Relaxed structures from a DFT study of Cl substituting for Al at the coincidence interface of NiAl(110) with Ta-terminated WC-type TaN(0001)

They can include metastable forms and reference structures, such as a clean host or a free molecule. Learned potentials proposed many of the starting structures, and made any amorphous part.

A periodic cell (Al77ClN60Ni78Ta80), relaxed in r2SCAN with the first 66 atoms held:
296
Lattice="-8.5906 8.0993 0 -5.7271 -12.149 0 -0.0582 0.4346 23.472" pbc="T T T"
Ni -6.718 -8.091 0.208
Ni -8.602 -3.862 0.227
Ni -9.191 -7.837 0.317
Ni -6.102 -4.305 0.259
Ni -3.56 -4.176 0.258
Ni -12.082 -3.805 0.308
Ni -11.728 -0.152 0.332
Ni -0.564 -0.095 0.284
Ni -8.913 0.208 0.302
Ni -9.167 4.173 0.252
Ni -5.968 4.305 0.345
Al -4.942 -9.923 0.364
Al -4.818 -6.424 0.356
Al -10.448 -5.653 0.384
Al -2.179 -2.166 0.442
Al -10.343 -2.115 0.378
Al -7.555 -1.764 0.414
Al -1.997 1.885 0.4
Al -10.459 2.085 0.374
Al -7.443 2.376 0.408
Al -7.668 6.096 0.378
Al -4.993 -2.033 0.492
Ni -3.462 -0.178 0.512
Ni -6.156 0.343 0.475
Al -4.598 2.141 0.517
Al -7.687 -6.005 0.758
N -4.347 -6.405 20.047
N -5.057 -9.253 20.054
N -7.192 -7.238 20.104
N -9.377 -5.212 20.108
N -6.496 -4.389 20.088
N -3.619 -3.574 20.053
N -11.529 -3.186 20.069
N -8.662 -2.391 20.101
N -5.774 -1.571 20.094
N -2.891 -0.736 20.09
N -10.801 -0.348 20.075
N -7.946 0.446 20.101
N -5.075 1.257 20.11
N -2.199 2.089 20.079
N -10.095 2.502 20.054
N -7.24 3.281 20.074
N -4.354 4.089 20.077
N -9.35 5.323 20.077
N -6.504 6.116 20.08
N -8.64 8.171 20.066
Ta -6.258 -10.439 21.516
Ta -8.389 -8.433 21.543
Ta -5.473 -7.631 21.539
Ta -10.57 -6.49 21.504
Ta -4.807 -4.744 21.475
Ta -12.706 -4.4 21.525
Ta -6.971 -2.798 21.55
Ta -4.045 -1.955 21.532
Ta -12.017 -1.556 21.528
Ta -1.183 -1.141 21.531
Ta -9.159 -0.771 21.541
Ta -11.3 1.288 21.519
Ta -8.502 2.066 21.524
Ta -5.632 2.887 21.543
Ta -10.563 4.123 21.522
Ta -7.689 4.861 21.549
Ta -7.681 -5.612 21.599
Ta -9.924 -3.611 21.555
Ta -6.274 0.002 21.598
Ta -3.388 0.92 21.597
Ni -3.39 -6.086 2.344
Ni -11.936 -1.957 2.337
Ni -6.314 -10.092 2.402
Al -4.83 -8.101 2.386
Ni -11.898 -5.924 2.372
Al -13.417 -3.971 2.353
Al -4.816 -4.03 2.414
Al -1.974 -4.024 2.377
Al -10.458 -3.907 2.402
Ni -8.973 -1.909 2.428
Al -1.963 0.006 2.424
Al -10.442 0.072 2.37
Al -7.611 0.15 2.448
Ni -9.025 2.14 2.373
Al -7.615 4.194 2.377
Al -4.766 4.172 2.45
Ni -9.129 6.132 2.378
Al -7.712 -8.05 2.469
Ni -6.174 -6.051 2.537
Al -7.596 -3.947 2.466
Ni -3.463 -1.994 2.514
Ni -6.232 -1.911 2.541
Al -4.811 0.088 2.515
Ni -3.346 2.072 2.521
Ni -6.158 2.16 2.49
Ni -9.145 -5.968 2.572
Al -4.802 -10.022 4.382
Ni -6.243 -7.994 4.448
Ni -11.957 -3.916 4.378
Ni -3.375 -3.933 4.432
Al -10.501 -1.919 4.408
Al -1.927 -1.939 4.448
Ni -11.927 0.086 4.368
Ni -9.065 0.109 4.448
Ni -0.506 0.085 4.408
Al -10.509 2.128 4.391
Ni -6.207 4.142 4.443
Ni -9.075 4.156 4.383
Al -7.644 6.18 4.402
Al -7.666 -10.027 4.473
Ni -9.122 -7.982 4.511
Al -7.673 -5.971 4.513
Al -4.765 -5.984 4.458
Al -10.557 -5.95 4.512
Ni -6.234 -3.979 4.491
Ni -9.081 -3.95 4.478
Al -7.656 -1.922 4.521
Al -4.825 -1.922 4.536
Ni -6.236 0.12 4.533
Ni -3.373 0.079 4.503
Al -7.649 2.144 4.468
Al -4.79 2.127 4.524
Ni -6.231 -9.962 6.418
Al -4.788 -7.949 6.402
Ni -3.354 -5.901 6.425
Al -13.394 -3.911 6.4
Ni -11.96 -1.884 6.405
Al -10.522 0.135 6.417
Al -1.92 0.13 6.449
Al -10.498 4.182 6.433
Al -7.624 4.159 6.441
Ni -9.051 6.19 6.448
Al -7.68 -7.95 6.492
Ni -11.981 -5.929 6.504
Ni -6.236 -5.938 6.505
Al -10.551 -3.921 6.48
Al -7.68 -3.913 6.541
Al -4.828 -3.9 6.466
Ni -9.122 -1.905 6.505
Ni -3.342 -1.896 6.497
Al -7.678 0.122 6.533
Al -4.784 0.124 6.548
Ni -6.222 2.119 6.549
Ni -9.098 2.156 6.469
Ni -3.355 2.162 6.508
Al -4.817 4.174 6.546
Ni -9.127 -5.945 6.56
Ni -6.255 -1.877 6.577
Ni -11.978 0.149 8.342
Al -4.836 -9.928 8.41
Ni -6.208 -7.864 8.436
Ni -12.077 -3.91 8.44
Ni -3.411 -3.853 8.383
Ni -0.499 0.195 8.392
Ni -9.013 4.154 8.399
Al -7.623 -9.905 8.517
Al -4.77 -5.863 8.478
Al -10.584 -1.906 8.511
Al -1.851 -1.847 8.485
Ni -9.168 0.12 8.478
Ni -3.249 0.173 8.521
Al -10.58 2.134 8.468
Al -7.71 2.087 8.543
Al -7.673 6.167 8.531
Ni -9.063 -7.916 8.575
Al -10.599 -5.965 8.577
Al -7.665 -5.857 8.562
Ni -9.169 -3.911 8.551
Ni -6.202 -3.838 8.58
Al -7.715 -1.871 8.579
Al -4.748 -1.82 8.55
Ni -6.22 0.137 8.595
Al -4.732 2.149 8.572
Ni -6.263 4.1 8.587
Al -10.527 4.219 10.181
Al -4.655 -7.794 10.352
Ni -12.237 -2.109 10.428
Ni -6.178 -9.65 10.52
Al -7.507 -7.635 10.55
Al -13.62 -3.998 10.453
Al -10.808 -4.022 10.504
Al -1.851 0.335 10.534
Ni -5.994 -5.718 10.605
Ni -3.484 -5.639 10.594
Al -7.709 -4.014 10.575
Al -4.746 -3.54 10.575
Ni -6.371 -1.717 10.638
Al -4.643 -0.031 10.571
Al -7.813 0.297 10.561
Ni -6.003 1.934 10.613
Al -7.684 3.756 10.592
Al -4.768 4.166 10.58
Ni -9.294 -5.857 10.711
Ni -9.01 -2.106 10.656
Ni -2.892 -1.767 10.725
Ni -9.583 2.131 10.684
Ni -3.206 2.298 10.659
Ni -8.949 5.887 10.717
Ni -6.416 6.037 10.701
Cl -10.727 -0.46 11.253
Ta -6.275 -10.533 12.837
Ta -10.54 4.097 12.819
Ta -8.481 -8.469 12.907
Ta -5.626 -7.66 12.859
Ta -10.546 -6.414 12.912
Ta -7.669 -5.684 12.879
Ta -4.819 -4.877 12.906
Ta -12.629 -4.4 12.893
Ta -9.747 -3.604 12.918
Ta -6.957 -2.786 12.898
Ta -4.179 -1.988 12.876
Ta -12.02 -1.611 12.933
Ta -1.241 -1.176 12.878
Ta -9.052 -0.77 12.948
Ta -6.265 0.062 12.897
Ta -3.417 0.848 12.893
Ta -11.246 1.308 12.861
Ta -8.326 2.086 12.864
Ta -5.557 2.91 12.907
Ta -7.659 4.971 12.954
N -5.071 -9.285 14.332
N -4.335 -6.448 14.335
N -6.488 -4.424 14.345
N -3.639 -3.596 14.316
N -2.925 -0.773 14.334
N -10.78 -0.363 14.337
N -2.211 2.061 14.337
N -10.052 2.471 14.31
N -9.354 5.324 14.335
N -8.636 8.138 14.339
N -7.223 -7.256 14.357
N -9.333 -5.222 14.364
N -11.477 -3.187 14.37
N -8.617 -2.378 14.375
N -5.786 -1.574 14.361
N -7.903 0.455 14.373
N -5.061 1.265 14.354
N -7.202 3.308 14.375
N -4.353 4.111 14.378
N -6.474 6.138 14.378
Ta -10.55 4.101 15.739
Ta -6.257 -10.485 15.758
Ta -8.403 -8.459 15.779
Ta -5.537 -7.653 15.757
Ta -10.545 -6.424 15.791
Ta -7.682 -5.623 15.779
Ta -4.82 -4.814 15.762
Ta -12.696 -4.398 15.776
Ta -9.827 -3.592 15.787
Ta -6.964 -2.789 15.784
Ta -4.107 -1.977 15.765
Ta -11.979 -1.57 15.776
Ta -1.248 -1.163 15.761
Ta -9.113 -0.757 15.79
Ta -6.252 0.051 15.786
Ta -3.394 0.857 15.774
Ta -11.261 1.263 15.752
Ta -8.4 2.08 15.769
Ta -5.54 2.888 15.786
Ta -7.688 4.915 15.787
N -5.064 -9.262 17.204
N -7.209 -7.238 17.218
N -4.345 -6.432 17.196
N -9.35 -5.214 17.229
N -6.497 -4.408 17.219
N -3.626 -3.589 17.197
N -11.502 -3.189 17.22
N -8.638 -2.381 17.229
N -5.776 -1.569 17.224
N -2.915 -0.755 17.214
N -10.788 -0.351 17.21
N -7.923 0.456 17.226
N -5.061 1.263 17.229
N -2.2 2.073 17.214
N -10.074 2.485 17.195
N -7.212 3.287 17.222
N -4.347 4.094 17.226
N -9.363 5.318 17.205
N -6.494 6.128 17.222
N -8.642 8.153 17.205
Ta -6.257 -10.469 18.645
Ta -5.541 -7.633 18.647
Ta -4.826 -4.799 18.635
Ta -11.271 1.275 18.64
Ta -10.552 4.112 18.636
Ta -8.405 -8.451 18.663
Ta -10.554 -6.431 18.662
Ta -7.689 -5.617 18.682
Ta -12.702 -4.402 18.653
Ta -9.838 -3.595 18.671
Ta -6.976 -2.781 18.67
Ta -4.106 -1.961 18.657
Ta -11.986 -1.563 18.651
Ta -1.244 -1.153 18.653
Ta -9.123 -0.761 18.667
Ta -6.257 0.049 18.68
Ta -3.394 0.866 18.674
Ta -8.411 2.074 18.656
Ta -5.545 2.878 18.67
Ta -7.693 4.912 18.659

A periodic cell (Al77ClN60Ni78Ta80), relaxed in r2SCAN with the first 66 atoms held:
296
Lattice="-8.5906 8.0993 0 -5.7271 -12.149 0 -0.0582 0.4346 23.472" pbc="T T T"
Ni -6.718 -8.091 0.208
Ni -8.602 -3.862 0.227
Ni -9.191 -7.837 0.317
Ni -6.102 -4.305 0.259
Ni -3.56 -4.176 0.258
Ni -12.082 -3.805 0.308
Ni -11.728 -0.152 0.332
Ni -0.564 -0.095 0.284
Ni -8.913 0.208 0.302
Ni -9.167 4.173 0.252
Ni -5.968 4.305 0.345
Al -4.942 -9.923 0.364
Al -4.818 -6.424 0.356
Al -10.448 -5.653 0.384
Al -2.179 -2.166 0.442
Al -10.343 -2.115 0.378
Al -7.555 -1.764 0.414
Al -1.997 1.885 0.4
Al -10.459 2.085 0.374
Al -7.443 2.376 0.408
Al -7.668 6.096 0.378
Al -4.993 -2.033 0.492
Ni -3.462 -0.178 0.512
Ni -6.156 0.343 0.475
Al -4.598 2.141 0.517
Al -7.687 -6.005 0.758
N -4.347 -6.405 20.047
N -5.057 -9.253 20.054
N -7.192 -7.238 20.104
N -9.377 -5.212 20.108
N -6.496 -4.389 20.088
N -3.619 -3.574 20.053
N -11.529 -3.186 20.069
N -8.662 -2.391 20.101
N -5.774 -1.571 20.094
N -2.891 -0.736 20.09
N -10.801 -0.348 20.075
N -7.946 0.446 20.101
N -5.075 1.257 20.11
N -2.199 2.089 20.079
N -10.095 2.502 20.054
N -7.24 3.281 20.074
N -4.354 4.089 20.077
N -9.35 5.323 20.077
N -6.504 6.116 20.08
N -8.64 8.171 20.066
Ta -6.258 -10.439 21.516
Ta -8.389 -8.433 21.543
Ta -5.473 -7.631 21.539
Ta -10.57 -6.49 21.504
Ta -4.807 -4.744 21.475
Ta -12.706 -4.4 21.525
Ta -6.971 -2.798 21.55
Ta -4.045 -1.955 21.532
Ta -12.017 -1.556 21.528
Ta -1.183 -1.141 21.531
Ta -9.159 -0.771 21.541
Ta -11.3 1.288 21.519
Ta -8.502 2.066 21.524
Ta -5.632 2.887 21.543
Ta -10.563 4.123 21.522
Ta -7.689 4.861 21.549
Ta -7.681 -5.612 21.599
Ta -9.924 -3.611 21.555
Ta -6.274 0.002 21.598
Ta -3.388 0.92 21.597
Ni -3.379 -6.104 2.347
Ni -11.927 -1.974 2.335
Ni -6.301 -10.117 2.4
Al -4.819 -8.119 2.387
Ni -11.885 -5.943 2.373
Al -4.81 -4.056 2.414
Al -13.403 -3.995 2.352
Al -1.963 -4.043 2.375
Al -10.446 -3.926 2.399
Ni -8.965 -1.93 2.425
Al -1.953 -0.019 2.421
Al -10.433 0.052 2.369
Al -7.606 0.127 2.447
Ni -9.016 2.12 2.378
Al -7.604 4.175 2.383
Ni -9.115 6.113 2.374
Al -7.706 -8.077 2.465
Ni -6.169 -6.076 2.536
Al -7.593 -3.974 2.473
Ni -3.458 -2.015 2.507
Ni -6.23 -1.943 2.539
Al -4.811 0.06 2.513
Ni -3.34 2.037 2.518
Ni -6.156 2.137 2.493
Al -4.762 4.145 2.458
Ni -9.139 -5.995 2.581
Ni -6.226 -8.044 4.439
Ni -11.939 -3.965 4.377
Ni -3.358 -3.978 4.426
Al -13.372 -1.971 4.38
Al -10.49 -1.969 4.403
Al -1.909 -1.989 4.441
Ni -11.912 0.04 4.37
Ni -0.482 0.038 4.397
Ni -9.051 0.06 4.449
Al -10.497 2.081 4.397
Ni -9.061 4.108 4.386
Al -7.629 6.126 4.406
Al -7.641 -10.08 4.467
Ni -9.1 -8.038 4.514
Al -10.545 -6.011 4.521
Al -7.656 -6.024 4.519
Al -4.751 -6.034 4.461
Ni -9.073 -4.001 4.487
Ni -6.224 -4.022 4.496
Al -7.648 -1.975 4.518
Al -4.813 -1.975 4.528
Ni -3.358 0.029 4.491
Ni -6.231 0.068 4.533
Al -7.645 2.093 4.478
Al -4.777 2.075 4.52
Ni -6.202 4.083 4.47
Ni -6.188 -10.05 6.417
Al -4.761 -8.036 6.401
Ni -3.34 -5.988 6.444
Al -13.373 -4.003 6.398
Ni -11.935 -1.985 6.411
Al -10.523 0.046 6.41
Al -1.891 0.053 6.433
Al -10.476 4.096 6.43
Ni -9.038 6.108 6.448
Al -7.636 -8.031 6.493
Ni -11.973 -6.027 6.516
Ni -6.207 -6.019 6.515
Al -10.531 -4.02 6.477
Al -4.812 -3.98 6.454
Ni -9.112 -2 6.49
Ni -3.318 -1.981 6.484
Al -7.662 0.033 6.543
Al -4.757 0.045 6.527
Ni -6.205 2.04 6.541
Ni -9.092 2.05 6.49
Ni -3.319 2.085 6.49
Al -7.627 4.066 6.476
Al -4.793 4.09 6.549
Ni -9.096 -6.032 6.576
Al -7.667 -3.992 6.55
Ni -6.241 -1.966 6.564
Ni -6.131 -7.995 8.442
Ni -12.036 -4.06 8.441
Ni -3.404 -3.975 8.355
Al -13.361 -1.975 8.429
Ni -11.95 0.027 8.387
Ni -9.223 0.005 8.44
Ni -0.477 0.073 8.393
Al -7.58 -10.006 8.493
Al -4.765 -5.974 8.498
Al -10.555 -2.04 8.509
Al -4.724 -1.907 8.543
Al -1.848 -1.946 8.475
Ni -6.151 0.057 8.532
Ni -3.215 0.081 8.49
Al -10.563 2.041 8.497
Al -4.672 2.068 8.538
Ni -9.037 4.013 8.456
Al -7.671 6.039 8.54
Ni -9.009 -8.01 8.565
Al -10.571 -6.095 8.569
Al -7.615 -5.957 8.572
Ni -9.165 -4.042 8.566
Ni -6.182 -3.924 8.556
Al -7.717 -1.936 8.614
Al -7.671 1.959 8.559
Ni -6.231 3.985 8.606
Al -2.026 -3.926 10.195
Al -4.614 -7.981 10.438
Al -13.591 -4.078 10.438
Ni -6.108 -9.819 10.46
Al -7.42 -7.803 10.538
Al -10.786 -4.289 10.532
Ni -12.029 -2.259 10.479
Al -10.633 -0.114 10.501
Al -4.616 -0.064 10.525
Al -1.837 0.259 10.528
Ni -6.048 -5.815 10.596
Ni -3.544 -5.788 10.649
Al -7.677 -3.972 10.565
Al -4.755 -3.632 10.56
Ni -6.285 -1.815 10.606
Ni -5.874 1.981 10.555
Al -7.679 3.725 10.587
Al -4.7 4.142 10.579
Ni -9.059 -5.968 10.685
Ni -9.339 -2.237 10.67
Ni -2.92 -1.811 10.724
Ni -3.134 2.261 10.658
Ni -9.011 5.842 10.697
Ni -6.484 5.922 10.717
Ni -9.672 2.188 10.759
Cl -7.914 0.407 11.259
Ta -6.281 -10.522 12.825
Ta -11.994 -1.509 12.83
Ta -10.548 4.112 12.835
Ta -8.495 -8.447 12.908
Ta -5.621 -7.635 12.886
Ta -10.552 -6.397 12.896
Ta -7.676 -5.661 12.886
Ta -4.839 -4.869 12.928
Ta -12.642 -4.386 12.895
Ta -9.777 -3.563 12.9
Ta -6.962 -2.79 12.908
Ta -4.185 -1.99 12.871
Ta -1.243 -1.177 12.883
Ta -9.167 -0.762 12.935
Ta -6.231 0.049 12.904
Ta -3.427 0.864 12.878
Ta -11.259 1.289 12.878
Ta -8.369 2.138 12.938
Ta -5.564 2.935 12.9
Ta -7.672 4.982 12.951
N -5.078 -9.269 14.321
N -3.648 -3.589 14.324
N -11.487 -3.165 14.337
N -2.932 -0.764 14.327
N -10.792 -0.344 14.347
N -2.222 2.072 14.328
N -10.059 2.488 14.336
N -9.362 5.336 14.346
N -8.641 8.154 14.333
N -7.235 -7.244 14.363
N -4.352 -6.437 14.355
N -9.344 -5.205 14.355
N -6.502 -4.411 14.358
N -8.642 -2.367 14.369
N -5.794 -1.564 14.361
N -7.924 0.465 14.364
N -5.07 1.277 14.35
N -7.211 3.323 14.388
N -4.366 4.124 14.372
N -6.481 6.149 14.368
Ta -6.263 -10.474 15.749
Ta -10.556 4.112 15.75
Ta -8.413 -8.451 15.777
Ta -5.548 -7.646 15.763
Ta -10.553 -6.414 15.784
Ta -7.694 -5.613 15.782
Ta -4.83 -4.804 15.772
Ta -12.701 -4.384 15.766
Ta -9.837 -3.582 15.779
Ta -6.977 -2.778 15.785
Ta -4.114 -1.967 15.766
Ta -11.99 -1.561 15.754
Ta -1.254 -1.152 15.762
Ta -9.123 -0.748 15.787
Ta -6.262 0.06 15.786
Ta -3.4 0.865 15.77
Ta -11.271 1.274 15.763
Ta -8.407 2.089 15.787
Ta -5.547 2.896 15.786
Ta -7.694 4.928 15.791
N -5.069 -9.258 17.199
N -7.217 -7.232 17.221
N -4.352 -6.426 17.202
N -9.358 -5.208 17.226
N -6.505 -4.4 17.221
N -3.632 -3.582 17.202
N -11.509 -3.179 17.21
N -8.645 -2.374 17.228
N -5.783 -1.562 17.224
N -2.92 -0.748 17.213
N -10.796 -0.348 17.21
N -7.928 0.46 17.226
N -5.067 1.268 17.227
N -2.205 2.079 17.211
N -10.082 2.492 17.205
N -7.214 3.296 17.228
N -4.353 4.101 17.223
N -9.367 5.327 17.209
N -6.497 6.137 17.219
N -8.646 8.161 17.202
Ta -6.26 -10.466 18.643
Ta -5.545 -7.631 18.648
Ta -4.83 -4.796 18.639
Ta -12.704 -4.397 18.649
Ta -11.989 -1.56 18.646
Ta -11.274 1.277 18.643
Ta -10.555 4.117 18.64
Ta -8.408 -8.448 18.663
Ta -10.556 -6.427 18.66
Ta -7.693 -5.614 18.683
Ta -9.843 -3.591 18.667
Ta -6.98 -2.778 18.671
Ta -4.109 -1.957 18.657
Ta -1.247 -1.148 18.653
Ta -9.127 -0.758 18.666
Ta -6.26 0.052 18.68
Ta -3.396 0.869 18.672
Ta -8.413 2.077 18.66
Ta -5.547 2.881 18.67
Ta -7.695 4.917 18.66

A periodic cell (Al77ClN60Ni78Ta80), relaxed in r2SCAN with the first 66 atoms held:
296
Lattice="-8.5906 8.0993 0 -5.7271 -12.149 0 -0.0582 0.4346 23.472" pbc="T T T"
Ni -6.718 -8.091 0.208
Ni -8.602 -3.862 0.227
Ni -9.191 -7.837 0.317
Ni -6.102 -4.305 0.259
Ni -3.56 -4.176 0.258
Ni -12.082 -3.805 0.308
Ni -11.728 -0.152 0.332
Ni -0.564 -0.095 0.284
Ni -8.913 0.208 0.302
Ni -9.167 4.173 0.252
Ni -5.968 4.305 0.345
Al -4.942 -9.923 0.364
Al -4.818 -6.424 0.356
Al -10.448 -5.653 0.384
Al -2.179 -2.166 0.442
Al -10.343 -2.115 0.378
Al -7.555 -1.764 0.414
Al -1.997 1.885 0.4
Al -10.459 2.085 0.374
Al -7.443 2.376 0.408
Al -7.668 6.096 0.378
Al -4.993 -2.033 0.492
Ni -3.462 -0.178 0.512
Ni -6.156 0.343 0.475
Al -4.598 2.141 0.517
Al -7.687 -6.005 0.758
N -4.347 -6.405 20.047
N -5.057 -9.253 20.054
N -7.192 -7.238 20.104
N -9.377 -5.212 20.108
N -6.496 -4.389 20.088
N -3.619 -3.574 20.053
N -11.529 -3.186 20.069
N -8.662 -2.391 20.101
N -5.774 -1.571 20.094
N -2.891 -0.736 20.09
N -10.801 -0.348 20.075
N -7.946 0.446 20.101
N -5.075 1.257 20.11
N -2.199 2.089 20.079
N -10.095 2.502 20.054
N -7.24 3.281 20.074
N -4.354 4.089 20.077
N -9.35 5.323 20.077
N -6.504 6.116 20.08
N -8.64 8.171 20.066
Ta -6.258 -10.439 21.516
Ta -8.389 -8.433 21.543
Ta -5.473 -7.631 21.539
Ta -10.57 -6.49 21.504
Ta -4.807 -4.744 21.475
Ta -12.706 -4.4 21.525
Ta -6.971 -2.798 21.55
Ta -4.045 -1.955 21.532
Ta -12.017 -1.556 21.528
Ta -1.183 -1.141 21.531
Ta -9.159 -0.771 21.541
Ta -11.3 1.288 21.519
Ta -8.502 2.066 21.524
Ta -5.632 2.887 21.543
Ta -10.563 4.123 21.522
Ta -7.689 4.861 21.549
Ta -7.681 -5.612 21.599
Ta -9.924 -3.611 21.555
Ta -6.274 0.002 21.598
Ta -3.388 0.92 21.597
Ni -3.379 -6.108 2.343
Ni -11.924 -1.97 2.335
Ni -6.304 -10.115 2.406
Al -4.819 -8.121 2.386
Ni -11.886 -5.94 2.377
Al -4.816 -4.056 2.406
Al -13.406 -3.992 2.36
Al -1.97 -4.041 2.367
Al -10.447 -3.926 2.403
Ni -8.966 -1.93 2.426
Al -1.958 -0.013 2.431
Al -10.43 0.052 2.365
Al -7.607 0.129 2.448
Ni -9.017 2.123 2.369
Al -7.604 4.18 2.375
Ni -9.122 6.113 2.381
Al -7.708 -8.077 2.47
Ni -6.17 -6.078 2.533
Al -7.596 -3.973 2.472
Ni -3.466 -2.012 2.506
Ni -6.234 -1.937 2.538
Al -4.811 0.065 2.517
Ni -3.343 2.043 2.527
Ni -6.155 2.141 2.492
Al -4.761 4.147 2.456
Ni -9.141 -5.996 2.58
Ni -6.219 -8.046 4.44
Ni -11.934 -3.963 4.384
Ni -3.373 -3.971 4.408
Al -13.368 -1.973 4.382
Al -10.481 -1.971 4.41
Al -1.929 -1.973 4.439
Ni -11.902 0.041 4.364
Ni -0.489 0.042 4.424
Al -10.5 2.087 4.384
Ni -9.071 4.122 4.361
Al -7.632 6.139 4.409
Al -7.649 -10.075 4.483
Ni -9.11 -8.035 4.521
Al -10.548 -6.008 4.528
Al -7.653 -6.028 4.516
Al -4.749 -6.037 4.452
Ni -9.07 -4.011 4.492
Ni -6.222 -4.028 4.485
Al -7.65 -1.974 4.523
Al -4.825 -1.964 4.529
Ni -3.377 0.043 4.515
Ni -9.054 0.068 4.45
Ni -6.237 0.076 4.537
Al -7.65 2.102 4.465
Al -4.788 2.083 4.533
Ni -6.204 4.097 4.454
Ni -6.172 -10.048 6.426
Al -4.733 -8.04 6.4
Ni -3.337 -5.986 6.427
Al -13.363 -4 6.415
Al -4.808 -3.974 6.446
Ni -11.922 -1.985 6.404
Al -10.509 0.05 6.422
Al -10.513 4.121 6.393
Al -7.647 4.093 6.434
Ni -9.066 6.136 6.439
Al -7.626 -8.035 6.485
Ni -11.971 -6.035 6.54
Ni -6.187 -6.029 6.503
Al -10.529 -4.028 6.494
Al -7.654 -3.998 6.541
Ni -9.105 -1.998 6.512
Ni -3.351 -1.951 6.488
Al -7.68 0.046 6.537
Al -1.913 0.076 6.453
Ni -9.106 2.087 6.463
Ni -6.244 2.052 6.548
Ni -3.352 2.099 6.523
Ni -9.088 -6.032 6.566
Ni -6.238 -1.955 6.574
Al -4.794 0.073 6.562
Al -4.806 4.094 6.564
Ni -6.09 -8.006 8.422
Ni -3.399 -3.937 8.358
Al -13.324 -1.981 8.435
Ni -11.914 0.024 8.412
Ni -0.489 0.097 8.408
Ni -9.097 4.087 8.361
Al -7.572 -9.997 8.49
Ni -8.96 -8.015 8.507
Al -4.742 -5.971 8.496
Ni -12.03 -4.082 8.477
Ni -6.143 -3.921 8.544
Al -10.544 -2.06 8.509
Al -1.882 -1.918 8.472
Ni -9.19 -0.001 8.513
Ni -3.258 0.124 8.514
Al -10.569 2.057 8.473
Ni -6.333 4.026 8.531
Al -7.706 6.071 8.53
Al -10.564 -6.135 8.598
Al -7.584 -5.966 8.552
Ni -9.135 -4.035 8.565
Al -7.691 -1.973 8.584
Al -4.737 -1.864 8.573
Ni -6.26 0.067 8.596
Al -7.742 2.021 8.553
Al -4.762 2.116 8.602
Al -10.579 4.119 10.188
Ni -6.064 -9.831 10.447
Al -4.583 -7.981 10.449
Al -7.329 -7.793 10.53
Al -10.743 -4.327 10.527
Al -13.604 -4.028 10.455
Ni -11.953 -2.285 10.497
Al -10.604 -0.153 10.547
Al -1.852 0.232 10.537
Al -7.802 3.778 10.549
Ni -8.893 -5.846 10.613
Ni -6.015 -5.792 10.603
Al -7.599 -3.939 10.551
Al -4.739 -3.624 10.564
Ni -6.316 -1.733 10.645
Al -7.878 0.135 10.586
Al -4.66 0.052 10.575
Ni -6.28 1.854 10.581
Ni -3.053 2.22 10.607
Ni -3.509 -5.787 10.651
Ni -9.182 -2.133 10.666
Ni -2.997 -1.827 10.677
Ni -9.102 5.888 10.671
Ni -6.628 6.043 10.701
Ni -9.626 2.018 10.762
Cl -4.516 4.054 11.232
Ta -6.275 -10.521 12.828
Ta -11.993 -1.5 12.841
Ta -10.557 4.112 12.821
Ta -8.442 -8.482 12.931
Ta -5.603 -7.636 12.892
Ta -10.564 -6.363 12.88
Ta -7.669 -5.654 12.874
Ta -4.838 -4.858 12.93
Ta -12.631 -4.386 12.893
Ta -9.775 -3.549 12.89
Ta -6.975 -2.762 12.91
Ta -4.189 -1.979 12.871
Ta -1.245 -1.177 12.881
Ta -9.128 -0.717 12.919
Ta -6.28 0.074 12.898
Ta -3.397 0.845 12.907
Ta -11.254 1.281 12.881
Ta -8.343 2.085 12.883
Ta -5.611 2.855 12.943
Ta -7.688 4.984 12.941
N -5.074 -9.268 14.329
N -9.347 -5.201 14.339
N -3.65 -3.586 14.323
N -11.482 -3.158 14.336
N -2.932 -0.768 14.34
N -2.208 2.066 14.349
N -10.058 2.485 14.319
N -9.359 5.332 14.338
N -8.634 8.153 14.331
N -7.231 -7.249 14.359
N -4.351 -6.435 14.354
N -6.502 -4.404 14.354
N -8.641 -2.357 14.363
N -5.797 -1.561 14.362
N -10.791 -0.338 14.353
N -7.923 0.465 14.374
N -5.071 1.27 14.368
N -7.209 3.311 14.378
N -4.361 4.117 14.356
N -6.478 6.148 14.36
Ta -10.555 4.11 15.742
Ta -6.258 -10.476 15.754
Ta -8.412 -8.452 15.783
Ta -5.547 -7.645 15.767
Ta -10.55 -6.416 15.776
Ta -7.694 -5.614 15.776
Ta -4.831 -4.804 15.771
Ta -12.696 -4.386 15.765
Ta -9.835 -3.581 15.773
Ta -6.977 -2.778 15.784
Ta -4.114 -1.969 15.766
Ta -11.986 -1.558 15.755
Ta -1.25 -1.155 15.762
Ta -9.123 -0.746 15.784
Ta -6.263 0.058 15.79
Ta -3.4 0.863 15.781
Ta -11.271 1.276 15.762
Ta -8.408 2.089 15.777
Ta -5.546 2.895 15.794
Ta -7.689 4.924 15.783
N -5.066 -9.258 17.201
N -7.217 -7.23 17.221
N -4.352 -6.425 17.203
N -9.357 -5.208 17.221
N -6.506 -4.401 17.22
N -3.631 -3.583 17.2
N -11.507 -3.18 17.209
N -8.646 -2.374 17.225
N -5.782 -1.563 17.225
N -2.918 -0.75 17.215
N -10.794 -0.347 17.21
N -7.929 0.46 17.227
N -5.065 1.267 17.233
N -2.203 2.078 17.216
N -10.08 2.493 17.2
N -7.216 3.295 17.225
N -4.352 4.103 17.222
N -9.364 5.324 17.205
N -6.495 6.134 17.215
N -8.643 8.159 17.202
Ta -6.258 -10.467 18.645
Ta -5.544 -7.63 18.649
Ta -4.829 -4.796 18.638
Ta -12.703 -4.398 18.648
Ta -11.988 -1.56 18.646
Ta -11.273 1.277 18.642
Ta -10.554 4.116 18.637
Ta -8.407 -8.447 18.664
Ta -10.556 -6.427 18.657
Ta -7.693 -5.613 18.681
Ta -9.842 -3.592 18.665
Ta -6.981 -2.778 18.67
Ta -4.109 -1.958 18.657
Ta -1.245 -1.15 18.653
Ta -9.127 -0.758 18.666
Ta -6.26 0.051 18.682
Ta -3.395 0.869 18.676
Ta -8.413 2.077 18.657
Ta -5.547 2.881 18.671
Ta -7.694 4.916 18.658
